Relaxed structures: P63mc CdS(10-10) on R-3m RbLuS2(0001)

1 cell of CdS(10-10) on 2 of RbLuS2(0001), with [1-210] along [11-20]; the film is strained by +1.2% and −4.8% in the plane and +2.3% along its normal. The learned potential PET-MAD placed the film on the substrate, for up to three pairs of terminations. DFT then relaxed up to 6 Å on each side of the interface, with the rest of the substrate held and the rest of the film rigid, and the same atoms of each slab alone.

The interface (12 Cd, 6 Lu, 6 Rb and 24 S atoms), relaxed in r2SCAN+rVV10:
48
Lattice="-1.9743 3.4196 0 -5.9229 -3.4196 0 0 0 60.48" pbc="T T F"
Rb -3.97 -0.012 7.683
S -5.932 -1.142 9.761
S -1.976 -1.139 9.752
Lu -3.973 -2.29 11.216
Lu -1.967 1.144 11.195
S -3.946 0.004 12.662
S -0.012 -0.004 12.663
Rb -5.923 -1.14 14.981
Rb -1.974 -1.14 14.981
S -3.949 -2.28 17.34
S -1.974 1.14 17.34
Lu -3.949 0 18.782
Lu 0 0 18.782
S -5.923 -1.14 20.223
S -1.974 -1.14 20.223
Rb -3.949 -2.28 22.582
Rb -1.974 1.14 22.582
S -5.917 -3.415 24.93
S -3.953 -0.002 24.936
Lu -5.938 -1.148 26.392
Lu -1.958 -1.13 26.377
S -3.952 -2.281 27.801
S -1.97 1.144 27.807
Rb -3.946 0.002 29.922
S -5.303 1.493 32.78
Cd -7.298 0.34 33.496
Cd -3.719 0.128 34.179
S -1.496 1.41 34.281
S -4.491 -0.328 36.568
Cd -6.686 -1.589 36.706
Cd -4.747 1.803 37.914
S -2.555 3.076 37.947
Cd -7.708 0.093 40.319
S -5.515 1.367 40.286
Cd -3.759 0.093 41.59
S -1.568 1.366 41.623
Cd -6.721 -1.617 43.995
S -4.528 -0.343 43.962
Cd -4.747 1.803 45.267
S -2.555 3.076 45.299
S -5.515 1.367 47.638
Cd -7.708 0.093 47.671
Cd -3.707 0.131 48.867
S -1.517 1.389 49.019
S -4.463 -0.298 51.259
Cd -6.688 -1.593 51.458
Cd -4.309 2.07 51.995
S -2.356 3.187 52.814

The strained slab of P63mc CdS(10-10) alone (12 Cd and 12 S atoms), relaxed in r2SCAN+rVV10:
24
Lattice="-1.9743 3.4196 0 -5.9229 -3.4196 0 0 0 33.6" pbc="T T F"
S -5.367 1.457 6.779
Cd -7.311 0.334 7.607
Cd -3.769 0.102 8.128
S -1.54 1.386 8.339
S -4.515 -0.345 10.576
Cd -6.704 -1.605 10.732
Cd -4.787 1.776 11.922
S -2.595 3.049 11.954
Cd -7.748 0.065 14.326
S -5.555 1.34 14.294
Cd -3.8 0.066 15.598
S -1.608 1.339 15.63
Cd -6.761 -1.645 18.003
S -4.568 -0.37 17.97
Cd -4.787 1.776 19.274
S -2.595 3.049 19.306
S -5.555 1.34 21.646
Cd -7.748 0.065 21.679
Cd -3.747 0.103 22.875
S -1.557 1.361 23.027
S -4.503 -0.325 25.266
Cd -6.728 -1.62 25.466
Cd -4.349 2.043 26.003
S -2.397 3.16 26.821
